Relaxed point defects in Bi2S2Se (Pnma)

Each is one defect in a periodic cell, named by the atoms that it adds and removes. Nearby atoms may have rearranged, and its site needn't be the most stable one. Unless it was free, the lattice is the bulk crystal's, which may come from another functional.

One S vacancy (Bi24S23Se12, charge +2), relaxed in r2SCAN+rVV10:
59
Lattice="0 0 11.1836 11.5883 0 0 0 12.0824 0" pbc="T T T"
Bi 1.885 3.025 0.267
Bi 1.85 7.08 0.286
Bi 1.845 11.054 0.285
S 7.151 7.038 0.668
S 7.148 11.028 0.681
S 11.142 3.026 1.445
S 11.104 7.062 1.455
S 11.102 11.078 1.457
Bi 5.863 9.037 1.824
Bi 5.785 0.796 2.147
Bi 5.781 5.198 2.143
Se 2.604 1.005 2.17
Se 2.597 5.035 2.172
Se 2.587 9.065 2.184
Se 8.323 1.073 3.284
Se 8.323 4.952 3.284
Se 8.328 9.049 3.36
Bi 0.17 1.03 3.677
Bi 0.163 5.05 3.68
Bi 0.157 9.081 3.686
S 5.213 3.012 4.119
S 5.262 6.991 4.085
S 5.256 11.101 4.101
S 1.338 3.044 5.022
S 1.378 7.066 4.975
S 1.378 11.106 4.981
Bi 7.591 3.009 5.218
Bi 7.67 7.056 5.233
Bi 7.659 11.04 5.232
Bi 3.913 0.988 5.91
Bi 3.911 5.059 5.904
Bi 3.902 9.074 6.065
S 10.139 0.956 6.184
S 10.14 5.038 6.193
S 10.193 9.039 6.212
S 6.377 9.054 6.899
S 6.3 0.999 6.983
S 6.302 5.047 6.966
Bi 11.283 3 7.495
Bi 11.428 7.024 7.488
Bi 11.42 11.065 7.484
Se 3.202 3.019 7.77
Se 3.273 7.03 7.841
Se 3.275 11.099 7.854
Bi 5.667 3.045 8.983
Se 9.018 7.05 9.024
Se 9.011 11.083 9.025
Se 8.89 3.026 9.138
Bi 5.779 11.136 9.347
Bi 5.767 7.015 9.351
S 0.529 1.014 9.711
S 0.54 5.02 9.707
S 0.531 9.059 9.73
S 4.446 9.078 10.518
S 4.669 1.122 10.584
S 4.596 4.969 10.566
Bi 9.825 0.968 10.919
Bi 9.833 5.077 10.917
Bi 9.776 9.061 10.9

One S vacancy (Bi24S23Se12, charge -2), loosely relaxed in r2SCAN+rVV10:
59
Lattice="0 0 11.1836 11.5883 0 0 0 12.0824 0" pbc="T T T"
Bi 1.767 3.038 0.334
Bi 1.773 11.151 0.312
S 7.354 7.027 0.406
Bi 1.854 7.085 0.368
S 7.222 2.879 0.571
S 7.195 11.119 0.561
S 11.01 3.043 1.467
S 11.054 7.078 1.458
S 11.023 11.125 1.468
Bi 5.516 5.505 1.702
Bi 5.483 8.596 1.71
Bi 5.953 0.957 1.792
Se 2.55 1.052 2.23
Se 2.503 5.033 2.232
Se 2.529 9.113 2.216
Se 8.353 8.99 3.342
Se 8.32 1.002 3.404
Se 8.266 5.033 3.362
Bi 0.12 1.07 3.734
Bi 11.561 5.078 3.779
Bi 11.571 9.115 3.784
S 5.264 11.03 4.18
S 5.31 7.011 4.361
S 1.328 7.107 4.92
S 1.343 3.099 4.991
S 1.366 11.131 4.965
Bi 7.283 3.022 5.15
Bi 7.78 7.001 5.218
Bi 7.65 10.999 5.179
Bi 4.17 4.843 5.921
Bi 4.028 9.027 5.898
Bi 4.104 0.969 5.959
S 10.245 0.995 6.27
S 10.259 5.072 6.29
S 10.273 9.079 6.281
S 6.412 0.971 7.104
S 6.441 4.961 7.144
S 6.359 9.075 7.08
Bi 11.485 2.998 7.54
Bi 11.568 7.047 7.531
Bi 11.541 11.134 7.538
Se 3.29 6.943 7.709
Se 3.297 2.965 7.835
Se 3.275 11.079 7.792
Se 9.045 3.061 8.992
Se 9.127 7.09 8.964
Se 9.057 11.077 8.983
Bi 5.773 7.042 9.139
Bi 5.793 2.948 9.347
Bi 5.794 11.102 9.313
S 0.479 1.031 9.77
S 0.555 5.065 9.754
S 0.574 9.09 9.783
S 4.437 5.063 10.467
S 4.411 9.003 10.452
S 4.395 0.967 10.577
Bi 9.579 1.026 10.925
Bi 9.762 5.08 10.897
Bi 9.768 9.078 10.909

One Se vacancy (Bi24S24Se11, charge +2), relaxed in r2SCAN+rVV10:
59
Lattice="0 0 11.1836 11.5883 0 0 0 12.0824 0" pbc="T T T"
Bi 1.757 3.027 0.274
Bi 1.832 7.052 0.307
Bi 1.754 11.071 0.268
S 7.172 2.91 0.727
S 7.199 7.032 0.709
S 7.16 11.152 0.711
S 11.066 7.053 1.442
S 11.023 11.079 1.449
S 11.028 3.02 1.451
Bi 5.63 0.994 1.684
Bi 5.939 4.983 1.979
Bi 5.932 9.086 1.974
Se 2.569 1.002 2.17
Se 2.576 5.017 2.166
Se 2.58 9.077 2.165
Se 8.368 4.971 3.427
Se 8.367 9.117 3.415
Bi 0.195 1.031 3.693
Bi 0.17 5.054 3.659
Bi 0.17 9.081 3.659
S 5.308 7.047 4.138
S 5.353 2.962 4.183
S 5.342 11.133 4.176
S 1.401 3.036 4.974
S 1.393 7.071 4.959
S 1.394 11.108 4.97
Bi 7.709 7.045 5.181
Bi 7.572 3.173 5.529
Bi 7.562 10.908 5.512
Bi 3.984 1.02 5.901
Bi 3.952 5.047 5.861
Bi 3.954 9.08 5.863
S 10.109 0.979 6.086
S 10.22 5.021 6.211
S 10.222 9.023 6.204
S 6.374 5 6.993
S 6.371 9.107 7.003
S 6.32 1.012 7.095
Bi 11.387 2.97 7.455
Bi 11.471 7.026 7.503
Bi 11.382 11.079 7.458
Se 3.381 7.055 7.745
Se 3.276 3.057 7.78
Se 3.265 11.055 7.777
Se 8.971 3.026 8.979
Se 9.031 7.049 8.975
Se 8.965 11.068 8.977
Bi 5.678 3.056 9.266
Bi 5.679 11.054 9.256
Bi 5.757 7.052 9.451
S 0.491 0.998 9.695
S 0.52 5.005 9.697
S 0.52 9.08 9.701
S 4.355 1.03 10.49
S 4.448 5.076 10.588
S 4.457 9.052 10.582
Bi 9.732 1 10.843
Bi 9.772 5.048 10.858
Bi 9.771 9.042 10.862

One Se vacancy (Bi24S24Se11, charge -2), relaxed in r2SCAN+rVV10:
59
Lattice="0 0 11.1836 11.5883 0 0 0 12.0824 0" pbc="T T T"
Bi 1.854 3.09 0.271
Bi 1.844 7.099 0.293
Bi 1.827 11.092 0.263
S 7.219 3.031 0.624
S 7.159 7.061 0.632
S 7.264 11.017 0.653
S 11.06 3.068 1.413
S 11.055 7.088 1.429
S 11.038 11.103 1.405
Bi 5.965 9.087 1.931
Bi 6.016 5.044 1.981
Bi 6.18 1.048 2.121
Se 2.555 1.035 2.161
Se 2.552 5.073 2.185
Se 2.526 9.1 2.195
Se 8.388 5.114 3.406
Se 8.311 9.168 3.499
Bi 0.183 1.069 3.592
Bi 0.103 5.11 3.643
Bi 0.097 9.115 3.653
S 5.363 2.861 4.151
S 5.27 7.036 4.172
S 5.205 11.067 4.248
Bi 7.881 2.136 4.471
S 1.351 3.062 4.915
S 1.36 7.113 4.924
S 1.354 11.137 4.921
Bi 7.635 7.013 5.279
Bi 7.545 11.254 5.426
Bi 3.971 9.043 5.936
Bi 3.946 0.978 5.969
Bi 4.038 5.012 6.002
S 10.229 0.988 6.175
S 10.228 5.06 6.198
S 10.229 9.049 6.223
S 6.335 5.049 7.144
S 6.206 0.93 7.239
S 6.239 8.992 7.169
Bi 11.438 3.02 7.435
Bi 11.465 7.035 7.472
Bi 11.453 11.059 7.475
Se 3.187 3.024 7.814
Se 3.172 6.985 7.799
Se 3.159 11.022 7.828
Se 9.011 3.065 8.952
Se 9.008 7.082 8.982
Se 9.012 11.109 8.962
Bi 5.655 7.026 9.227
Bi 5.643 3.018 9.343
Bi 5.601 11.095 9.323
S 0.536 1.037 9.702
S 0.517 5.054 9.732
S 0.506 9.102 9.727
S 4.41 1.024 10.625
S 4.399 5.008 10.617
S 4.354 9.042 10.623
Bi 9.766 1.065 10.807
Bi 9.744 5.069 10.868
Bi 9.722 9.122 10.879

One Bi vacancy (Bi23S24Se12, charge -3), relaxed in r2SCAN+rVV10:
59
Lattice="0 0 11.1836 11.5883 0 0 0 12.0824 0" pbc="T T T"
Bi 1.836 3.016 0.337
Bi 1.73 7.055 0.258
Bi 1.84 11.104 0.34
S 7.356 3.274 0.468
S 7.356 10.781 0.475
S 7.106 7.021 0.655
S 11.025 3.048 1.426
S 11.031 11.063 1.423
S 11.017 7.056 1.469
Bi 5.947 4.943 1.839
Bi 5.95 9.113 1.842
Se 2.503 1.012 2.213
Se 2.534 5.052 2.198
Se 2.541 9.054 2.194
Se 8.293 1.01 3.341
Se 8.335 5.041 3.43
Se 8.34 9.042 3.419
Bi 11.573 1.035 3.654
Bi 0.12 5.087 3.685
Bi 0.129 9.07 3.678
S 5.261 3.045 4.199
S 5.258 7.052 4.193
S 5.266 11.05 4.189
S 1.342 3.038 4.909
S 1.347 11.122 4.911
S 1.358 7.08 4.98
Bi 7.648 2.948 5.224
Bi 7.65 11.135 5.209
Bi 7.582 7.04 5.335
Bi 4.032 1.012 5.86
Bi 4.019 4.989 5.861
Bi 4.023 9.124 5.872
S 10.243 4.99 6.249
S 10.251 9.064 6.246
S 10.286 0.986 6.266
S 6.364 1.003 7.029
S 6.318 5.082 7.093
S 6.32 9.021 7.101
Bi 11.564 3.019 7.482
Bi 11.569 11.033 7.48
Bi 11.425 7.027 7.599
Se 3.262 2.994 7.761
Se 3.205 7.054 7.774
Se 3.27 11.114 7.774
Se 9.099 3.004 8.933
Se 9.101 11.099 8.935
Se 8.931 7.05 8.964
Bi 5.569 7.057 9.207
Bi 5.693 2.993 9.383
Bi 5.706 11.122 9.386
S 0.51 5.055 9.728
S 0.516 9.037 9.715
S 0.546 1.009 9.762
S 4.356 4.983 10.572
S 4.369 9.133 10.567
S 4.577 1.016 10.711
Bi 9.756 1.007 10.857
Bi 9.614 4.972 10.875
Bi 9.624 9.118 10.869

One Bi vacancy (Bi23S24Se12, charge -2, atomic moments summing to 0.7 μB), loosely relaxed in r2SCAN+rVV10:
59
Lattice="0 0 11.1836 11.5883 0 0 0 12.0824 0" pbc="T T T"
Bi 1.828 3.026 0.321
Bi 1.735 7.053 0.278
Bi 1.83 11.092 0.325
S 7.348 3.239 0.493
S 7.337 10.84 0.502
S 7.112 7.028 0.656
S 11.029 3.047 1.422
S 11.031 11.068 1.42
S 11.016 7.057 1.477
Bi 5.939 4.95 1.835
Bi 5.942 9.119 1.843
Se 2.539 1.013 2.192
Se 2.544 5.045 2.198
Se 2.547 9.057 2.194
Se 8.352 1.007 3.385
Se 8.338 5.021 3.434
Se 8.341 9.057 3.421
Bi 0.062 1.038 3.623
Bi 0.129 5.083 3.68
Bi 0.133 9.075 3.676
S 5.259 3.03 4.188
S 5.261 7.052 4.182
S 5.268 11.063 4.189
S 1.361 3.025 4.92
S 1.362 11.135 4.914
S 1.356 7.079 4.976
Bi 7.608 2.987 5.269
Bi 7.586 7.043 5.318
Bi 7.627 11.096 5.253
Bi 4.021 5.002 5.85
Bi 4.024 1.011 5.86
Bi 4.025 9.112 5.866
S 10.261 0.987 6.224
S 10.247 4.982 6.239
S 10.251 9.067 6.239
S 6.351 1.005 7.047
S 6.326 5.067 7.08
S 6.33 9.024 7.094
Bi 11.537 3.005 7.477
Bi 11.541 11.045 7.478
Bi 11.424 7.027 7.592
Se 3.258 3.012 7.758
Se 3.214 7.051 7.767
Se 3.261 11.101 7.769
Se 9.082 3.009 8.935
Se 9.086 11.105 8.938
Se 8.941 7.053 8.966
Bi 5.578 7.05 9.213
Bi 5.679 2.979 9.406
Bi 5.686 11.111 9.392
S 0.509 5.054 9.723
S 0.506 9.04 9.711
S 0.542 1.008 9.755
S 4.356 4.989 10.574
S 4.371 9.114 10.57
S 4.546 1.003 10.704
Bi 9.757 1.013 10.853
Bi 9.635 4.982 10.87
Bi 9.634 9.125 10.868

One interstitial S atom (Bi24S25Se12, charge -2), relaxed in r2SCAN+rVV10:
61
Lattice="0 0 11.1836 11.5883 0 0 0 12.0824 0" pbc="T T T"
Bi 1.854 7.036 0.082
Bi 1.77 3.001 0.282
Bi 1.774 11.071 0.277
S 7.143 3.091 0.635
S 7.173 7.099 0.572
S 7.156 11.113 0.634
S 11.074 7.045 1.172
S 11.031 2.991 1.42
S 11.031 11.084 1.411
Bi 5.864 1.056 1.876
Bi 5.859 5.109 1.86
Bi 5.875 9.088 1.872
Se 2.503 8.983 2.039
Se 2.497 5.091 2.059
Se 2.608 1.006 2.19
Se 8.319 1.081 3.3
Se 8.283 5.117 3.283
Se 8.304 9.131 3.3
Bi 0.014 5.186 3.56
Bi 0.008 8.921 3.572
Bi 0.355 1.007 4.054
S 5.253 3.102 4.073
S 5.259 7.125 4.072
S 5.249 11.141 4.084
S 1.319 3.454 4.877
S 1.363 7.055 4.865
S 1.334 10.634 4.866
Bi 7.626 3.102 5.172
Bi 7.662 7.123 5.231
Bi 7.64 11.173 5.19
Bi 3.994 5.119 5.858
Bi 4.016 9.133 5.856
Bi 4.131 1.086 5.988
S 10.066 5.13 6.075
S 10.092 8.95 6.097
S 9.967 0.952 6.183
S 1.449 1.02 6.427
S 6.381 5.125 6.94
S 6.397 9.113 6.957
S 6.552 1.078 7.08
Bi 11.403 2.987 7.362
Bi 11.373 7.025 7.353
Bi 11.483 11.071 7.367
Se 3.268 7.121 7.724
Se 3.398 3.164 7.774
Se 3.431 11.077 7.782
Se 9.018 7.035 8.945
Se 9.008 11.074 8.94
Se 8.974 3.014 8.956
Bi 5.798 3.128 9.239
Bi 5.721 7.141 9.219
Bi 5.824 11.148 9.252
S 0.523 4.947 9.619
S 0.525 9.111 9.622
S 0.457 1.008 9.662
S 4.496 1.103 10.448
S 4.457 5.153 10.476
S 4.468 9.142 10.487
Bi 9.735 0.979 10.847
Bi 9.78 4.981 10.827
Bi 9.774 9.07 10.812

One interstitial S atom (Bi24S25Se12, charge -1, atomic moments summing to 0.7 μB), relaxed in r2SCAN+rVV10:
61
Lattice="0 0 11.1836 11.5883 0 0 0 12.0824 0" pbc="T T T"
Bi 1.854 7.287 0.137
Bi 1.808 3.289 0.259
Bi 1.806 11.329 0.281
S 7.151 2.851 0.622
S 7.152 6.845 0.557
S 7.141 10.866 0.602
S 11.073 7.294 1.254
S 11.06 3.212 1.423
S 11.05 11.318 1.408
Bi 5.862 4.896 1.848
Bi 5.877 8.882 1.849
Bi 5.892 0.851 1.879
Se 2.497 5.312 2.079
Se 2.522 9.236 2.069
Se 2.627 1.245 2.15
Se 8.334 0.828 3.31
Se 8.299 4.86 3.315
Se 8.326 8.864 3.298
Bi 11.572 5.412 3.597
Bi 0.015 9.207 3.611
Bi 0.334 1.263 3.88
S 5.241 2.849 4.06
S 5.24 6.888 4.052
S 5.282 10.88 4.053
S 1.506 10.974 4.742
S 1.3 3.628 4.85
S 1.331 7.306 4.877
Bi 7.635 2.781 5.202
Bi 7.614 6.813 5.219
Bi 7.649 10.832 5.178
Bi 4.005 4.87 5.821
Bi 3.983 8.897 5.846
Bi 4.173 0.815 5.922
S 10.123 5.305 6.136
S 10.161 9.246 6.141
S 9.993 1.222 6.164
S 1.484 1.047 6.292
S 6.383 4.897 6.958
S 6.363 8.901 6.958
S 6.556 0.855 7.091
Bi 11.401 3.114 7.376
Bi 11.387 7.227 7.425
Bi 11.347 11.258 7.585
Se 3.398 2.904 7.728
Se 3.244 6.885 7.698
Se 3.341 10.871 7.75
Se 9.002 3.26 8.973
Se 9.007 7.284 8.969
Se 8.957 11.312 9.014
Bi 5.794 2.894 9.224
Bi 5.687 6.912 9.184
Bi 5.731 10.936 9.212
S 0.468 1.222 9.641
S 0.533 5.207 9.631
S 0.508 9.341 9.639
S 4.478 0.876 10.451
S 4.447 4.896 10.469
S 4.444 8.899 10.479
Bi 9.778 5.295 10.832
Bi 9.759 1.307 10.902
Bi 9.767 9.348 10.885

One interstitial Se atom (Bi24S24Se13, charge -2), relaxed in r2SCAN+rVV10:
61
Lattice="0 0 11.1836 11.5883 0 0 0 12.0824 0" pbc="T T T"
Bi 1.872 7.099 0.055
Bi 1.76 3.073 0.283
Bi 1.782 11.14 0.272
S 7.131 3.036 0.65
S 7.174 7.036 0.579
S 7.153 11.064 0.626
S 11.087 7.106 1.153
S 11.025 3.048 1.428
S 11.039 11.141 1.41
Bi 5.853 1.007 1.869
Bi 5.833 5.062 1.857
Bi 5.887 9.043 1.882
Se 2.478 5.165 2.044
Se 2.516 9.038 2.025
Se 2.596 1.04 2.192
Se 8.312 1.013 3.296
Se 8.271 5.06 3.286
Se 8.311 9.077 3.294
Bi 11.549 5.279 3.536
Bi 0.038 8.981 3.548
Bi 0.333 0.981 4.04
S 5.254 3.047 4.084
S 5.266 7.082 4.075
S 5.252 11.081 4.092
Se 1.391 3.505 4.859
S 1.361 7.112 4.851
S 1.366 10.657 4.882
Bi 7.633 3.013 5.169
Bi 7.675 7.053 5.23
Bi 7.636 11.095 5.193
Bi 4.042 5.08 5.878
Bi 4.011 9.082 5.865
Bi 4.114 1.036 5.987
S 10.067 5.195 6.062
S 10.092 9 6.092
S 9.948 1.008 6.189
S 1.429 1.04 6.434
S 6.428 5.076 6.966
S 6.393 9.069 6.968
S 6.534 1.029 7.073
Bi 11.389 7.074 7.322
Bi 11.389 2.996 7.377
Bi 11.46 11.092 7.395
Se 3.275 7.072 7.736
Se 3.417 3.12 7.782
Se 3.403 11.035 7.784
Se 9.028 7.089 8.939
Se 8.997 11.137 8.947
Se 8.96 3.074 8.973
Bi 5.806 3.071 9.243
Bi 5.745 7.094 9.227
Bi 5.802 11.099 9.246
S 0.527 4.991 9.631
S 0.522 9.172 9.604
S 0.445 1.06 9.666
S 4.482 1.048 10.454
S 4.462 5.103 10.476
S 4.472 9.085 10.488
Bi 9.778 5.058 10.826
Bi 9.776 9.132 10.799
Bi 9.725 1.052 10.864

One interstitial Se atom (Bi24S24Se13, charge -1, atomic moments summing to 0.7 μB), relaxed in r2SCAN+rVV10:
61
Lattice="0 0 11.1836 11.5883 0 0 0 12.0824 0" pbc="T T T"
Bi 1.865 7.29 0.125
Bi 1.803 3.304 0.262
Bi 1.81 11.325 0.269
S 7.148 2.85 0.632
S 7.153 6.849 0.563
S 7.136 10.872 0.605
S 11.079 7.303 1.245
S 11.052 3.208 1.421
S 11.051 11.32 1.406
Bi 5.891 0.85 1.885
Bi 5.856 4.895 1.855
Bi 5.874 8.888 1.856
Se 2.607 1.236 2.139
Se 2.483 5.329 2.066
Se 2.522 9.235 2.064
Se 8.336 0.832 3.311
Se 8.296 4.866 3.32
Se 8.331 8.871 3.298
Bi 11.523 5.45 3.587
Bi 0.008 9.204 3.609
Bi 0.295 1.19 3.825
S 5.243 2.859 4.069
S 5.251 6.894 4.063
S 5.282 10.885 4.06
S 1.553 10.948 4.706
Se 1.377 3.615 4.83
S 1.325 7.314 4.865
Bi 7.639 2.781 5.213
Bi 7.633 6.828 5.223
Bi 7.646 10.846 5.187
Bi 3.991 8.904 5.848
Bi 4.151 0.832 5.928
Bi 4.059 4.878 5.858
S 10.128 5.301 6.135
S 10.168 9.245 6.14
S 1.446 0.986 6.242
S 9.971 1.217 6.168
S 6.436 4.904 6.995
S 6.367 8.908 6.963
S 6.544 0.858 7.085
Bi 11.404 3.081 7.386
Bi 11.401 7.221 7.414
Bi 11.33 11.254 7.618
Se 3.406 2.905 7.741
Se 3.251 6.895 7.706
Se 3.33 10.877 7.75
Se 8.996 3.255 8.98
Se 9.015 7.286 8.964
Se 8.932 11.311 9.016
Bi 5.791 2.899 9.225
Bi 5.7 6.922 9.195
Bi 5.718 10.948 9.211
S 0.464 1.216 9.636
S 0.534 5.206 9.632
S 0.495 9.335 9.632
S 4.471 0.878 10.463
S 4.454 4.902 10.471
S 4.445 8.906 10.485
Bi 9.776 5.29 10.823
Bi 9.751 1.304 10.904
Bi 9.758 9.341 10.88

One interstitial Bi atom (Bi25S24Se12, charge +5), loosely relaxed in r2SCAN+rVV10:
61
Lattice="0 0 11.1836 11.5883 0 0 0 12.0824 0" pbc="T T T"
Bi 1.774 11.176 0.161
Bi 1.757 7.291 0.342
S 7.199 2.917 0.612
S 7.181 6.971 0.601
S 7.118 10.914 0.636
S 11.009 11.193 1.355
S 11.585 3.158 1.539
S 10.97 7.098 1.457
Bi 5.918 0.903 1.928
Bi 6.04 4.957 1.903
Bi 5.886 8.934 1.889
Se 2.461 9.302 2.101
Se 2.696 0.537 2.459
Bi 2.549 3.182 2.47
Se 2.493 6.088 3.035
Se 8.333 0.901 3.425
Se 8.354 4.942 3.476
Se 8.284 8.969 3.454
Bi 0.007 9.231 3.526
Bi 11.297 5.117 3.585
Bi 11.551 0.971 3.739
S 5.212 2.933 4.086
S 5.267 11.019 4.232
S 5.352 6.943 4.28
S 1.394 7.186 4.67
S 1.366 3.096 4.775
S 1.274 11.098 5.012
Bi 7.569 2.855 5.333
Bi 7.647 10.961 5.31
Bi 7.693 6.979 5.421
Bi 3.978 0.758 5.872
Bi 4.086 5.068 5.912
Bi 4.001 8.967 5.966
S 10.177 1.013 6.179
S 10.2 5.101 6.204
S 10.281 8.996 6.192
S 6.282 0.974 7.093
S 6.368 4.941 7.103
S 6.333 8.962 7.168
Bi 11.487 11.042 7.399
Bi 11.264 3.062 7.517
Bi 11.394 7.061 7.642
Se 3.167 2.957 7.788
Se 3.164 6.964 7.774
Se 3.205 10.975 7.805
Se 8.958 3.094 8.977
Se 8.997 11.165 9.021
Se 9.046 7.042 9.07
Bi 5.688 2.973 9.267
Bi 5.538 6.995 9.285
Bi 5.653 10.997 9.287
S 0.451 1.07 9.591
S 0.52 5.051 9.646
S 0.504 9.054 9.801
Bi 2.152 3.03 10.31
S 4.387 1.006 10.589
S 4.351 8.998 10.576
S 4.309 4.955 10.694
Bi 9.704 1.064 10.849
Bi 9.79 5.064 10.916
Bi 9.664 9.18 10.937

One interstitial Bi atom (Bi25S24Se12, charge +3), loosely relaxed in r2SCAN+rVV10:
61
Lattice="0 0 11.1836 11.5883 0 0 0 12.0824 0" pbc="T T T"
Bi 2.128 3.083 0.149
Bi 1.863 7.139 0.226
Bi 1.861 11.099 0.221
S 6.601 2.939 0.645
S 7.166 11.01 0.649
S 7.169 6.991 0.653
S 11.449 3.087 1.371
S 11.094 7.086 1.39
S 11.091 11.138 1.38
Bi 8.828 2.961 1.898
Bi 5.945 9.008 1.923
Bi 5.662 0.778 2.021
Bi 5.644 5.135 1.976
Se 2.635 1.035 2.128
Se 2.638 5.096 2.13
Se 2.587 9.111 2.141
Se 8.262 5.062 3.445
Se 8.22 0.868 3.466
Se 8.314 9.013 3.477
Bi 0.238 1.05 3.648
Bi 0.144 9.119 3.556
Bi 0.214 5.106 3.669
S 5.226 2.98 4.144
S 5.256 7.013 4.192
S 5.277 11.016 4.224
S 1.421 3.087 4.937
S 1.429 7.155 4.9
S 1.434 11.111 4.899
Bi 7.544 7.12 5.447
Bi 7.469 2.973 5.466
Bi 7.591 10.886 5.475
Bi 3.918 0.927 5.871
Bi 3.905 5.03 5.875
Bi 3.84 9.021 5.904
S 10.253 0.988 6.132
S 10.267 5.094 6.137
S 10.251 9.084 6.156
S 6.29 1.004 7.042
S 6.286 4.966 7.025
S 6.32 9.01 7.002
Bi 11.43 3.037 7.398
Bi 11.554 7.081 7.392
Bi 11.547 11.084 7.373
Se 3.197 2.986 7.739
Se 3.297 7.026 7.784
Se 3.283 11.02 7.774
Se 8.978 3.066 8.938
Se 9.067 7.125 8.904
Se 9.057 11.072 8.898
Bi 5.583 2.999 9.079
Bi 5.752 7.063 9.396
Bi 5.725 11.043 9.393
S 0.659 1.061 9.606
S 0.657 5.051 9.612
S 0.574 9.1 9.691
S 4.413 0.933 10.512
S 4.415 5.095 10.501
Bi 9.896 0.94 10.61
Bi 9.9 5.173 10.643
S 4.421 9.04 10.566
Bi 9.833 9.096 10.87

One interstitial Bi atom (Bi25S24Se12, charge +4, atomic moments summing to 0.7 μB), loosely relaxed in r2SCAN+rVV10:
61
Lattice="0 0 11.1836 11.5883 0 0 0 12.0824 0" pbc="T T T"
Bi 1.789 11.178 0.186
Bi 1.748 7.265 0.382
S 7.2 2.942 0.622
S 7.163 6.962 0.59
S 7.125 10.956 0.616
S 11.023 11.178 1.369
S 10.974 7.097 1.487
S 11.345 3.141 1.693
Bi 5.905 0.919 1.909
Bi 6 4.966 1.882
Bi 5.907 8.955 1.892
Se 2.486 9.289 2.123
Bi 2.362 3.193 2.236
Se 2.678 0.579 2.461
Se 2.456 6.052 3.089
Se 8.338 0.919 3.413
Se 8.328 8.988 3.413
Se 8.328 4.97 3.467
Bi 0.027 9.24 3.545
Bi 11.275 5.091 3.719
Bi 11.508 0.982 3.83
S 5.238 2.947 4.089
S 5.361 7.008 4.227
S 5.296 10.997 4.177
S 1.406 7.214 4.715
S 1.257 3.09 4.867
S 1.289 11.098 5.039
Bi 7.574 2.883 5.315
Bi 7.659 10.98 5.275
Bi 7.692 7.004 5.377
Bi 3.986 0.806 5.828
Bi 4.085 5.037 5.845
Bi 3.986 8.983 5.936
S 10.301 8.974 6.219
S 10.155 0.977 6.253
S 10.144 5.067 6.287
S 6.312 0.948 7.048
S 6.383 4.979 7.053
S 6.321 8.989 7.146
Bi 11.496 11.02 7.445
Bi 11.341 3.031 7.503
Se 3.306 2.954 7.643
Se 3.167 6.957 7.743
Bi 11.38 7.034 7.702
Se 3.216 11.011 7.787
Se 8.991 3.076 8.992
Se 9.01 11.105 9.021
Se 9.032 7.036 9.102
Bi 5.774 2.975 9.203
Bi 5.536 7.022 9.224
Bi 5.651 10.994 9.247
S 0.457 1.052 9.653
S 0.525 5.045 9.727
S 0.51 9.03 9.824
Bi 2.267 3.033 10.287
S 4.415 1.042 10.552
S 4.347 4.941 10.626
S 4.36 9.011 10.557
Bi 9.687 1.015 10.842
Bi 9.777 5.029 10.953
Bi 9.682 9.142 10.985

One interstitial Bi atom (Bi25S24Se12, charge +2, atomic moments summing to 0.6 μB), loosely relaxed in r2SCAN+rVV10:
61
Lattice="0 0 11.1836 11.5883 0 0 0 12.0824 0" pbc="T T T"
Bi 2.216 3.091 0.112
Bi 1.87 7.146 0.228
Bi 1.86 11.115 0.223
S 7.168 7.02 0.633
S 7.153 11.004 0.645
S 6.649 2.962 0.715
S 11.549 3.142 1.351
S 11.094 7.086 1.382
S 11.084 11.147 1.377
Bi 5.929 9.008 1.914
Bi 5.643 0.796 1.994
Bi 8.989 2.859 1.984
Bi 5.655 5.112 1.986
Se 2.616 1.051 2.124
Se 2.645 5.108 2.117
Se 2.586 9.117 2.145
Se 8.209 5.087 3.417
Se 8.147 0.803 3.485
Se 8.299 9.011 3.469
Bi 0.186 5.068 3.635
Bi 0.143 9.126 3.569
Bi 0.2 1.097 3.657
S 5.21 2.987 4.139
S 5.226 7.028 4.217
S 5.236 11.008 4.228
S 1.428 3.096 4.939
S 1.414 7.14 4.885
S 1.413 11.127 4.895
Bi 7.478 2.97 5.416
Bi 7.544 7.093 5.412
Bi 7.551 10.858 5.48
Bi 3.924 0.922 5.894
Bi 3.904 5.034 5.899
Bi 3.816 9 5.892
S 10.245 1.001 6.137
S 10.253 5.087 6.131
S 10.237 9.081 6.153
S 6.299 1.009 7.041
S 6.294 4.958 7.032
S 6.286 9.001 7.012
Bi 11.431 3.043 7.397
Bi 11.554 7.074 7.379
Bi 11.538 11.084 7.377
Se 3.223 2.99 7.766
Se 3.274 7.028 7.796
Se 3.274 11.017 7.779
Se 8.976 3.066 8.93
Se 9.071 7.107 8.912
Se 9.037 11.065 8.904
Bi 5.632 3.015 9.116
Bi 5.774 7.089 9.385
Bi 5.724 11.029 9.376
S 0.677 1.06 9.591
S 0.656 5.066 9.6
S 0.562 9.107 9.688
S 4.433 0.928 10.51
S 4.458 5.102 10.486
Bi 9.897 0.956 10.613
S 4.408 9.049 10.567
Bi 9.903 5.149 10.666
Bi 9.82 9.095 10.867
